Relaxed surfaces of MgCeV2O8 (C2/m)

Miller indices refer to the conventional cell with roughly a = 8.7 Å, b = 5.7 Å, c = 6.7 Å, beta = 90.5°. A slab's termination, or an adsorbate's site, needn't be the most stable one. Unless it was free, the lattice is the bulk crystal's, which may come from another functional.

A (112) slab (4 Ce, 4 Mg, 32 O and 8 V atoms), relaxed in r2SCAN:
48
Lattice="5.1159 0 0 1.211 11.7302 0 0 0 27.4397" pbc="T T F"
O 1.371 0.429 8.243
O 3.552 3.149 9.046
O 3.961 0.037 9.171
O 2.491 5.875 9.189
V 3.535 11.319 9.349
Ce 5.186 1.799 9.621
O 3.287 9.632 9.79
V 2.668 4.377 9.945
Mg 3.046 7.599 9.946
O 1.075 3.654 10.363
O 4.878 7.11 10.467
O 1.77 0.352 10.762
O 3.482 4.653 11.343
O 2.043 8.04 11.65
O 4.457 1.931 11.763
V 5.542 7.413 11.945
O 5.994 10.899 12.054
Mg 5.119 3.918 12.225
Ce 2.958 10.082 12.279
O 4.631 8.628 12.681
V 4.259 0.579 12.872
O 5.561 5.972 12.951
O 1.615 3.249 13.237
O 2.634 0.153 13.357
O 4.151 3.903 14.082
O 5.169 0.806 14.203
O 2.435 9.814 14.488
V 2.526 3.477 14.568
O 3.365 7.158 14.759
Mg 1.665 0.138 15.215
Ce 5.038 5.704 15.161
O 2.001 4.887 15.386
V 2.453 8.374 15.494
O 2.327 2.125 15.677
O 0.836 7.746 15.789
O 4.514 11.133 16.097
O 5.015 3.704 16.678
O 3.118 8.676 16.973
O 0.594 0.402 17.077
Mg 4.95 8.187 17.493
V 5.328 11.409 17.494
O 4.708 6.154 17.65
Ce 1.599 2.257 17.819
V 4.46 4.467 18.091
O 2.824 4.019 18.269
O 5.505 9.911 18.251
O 3.232 0.907 18.394
O 5.414 3.627 19.197
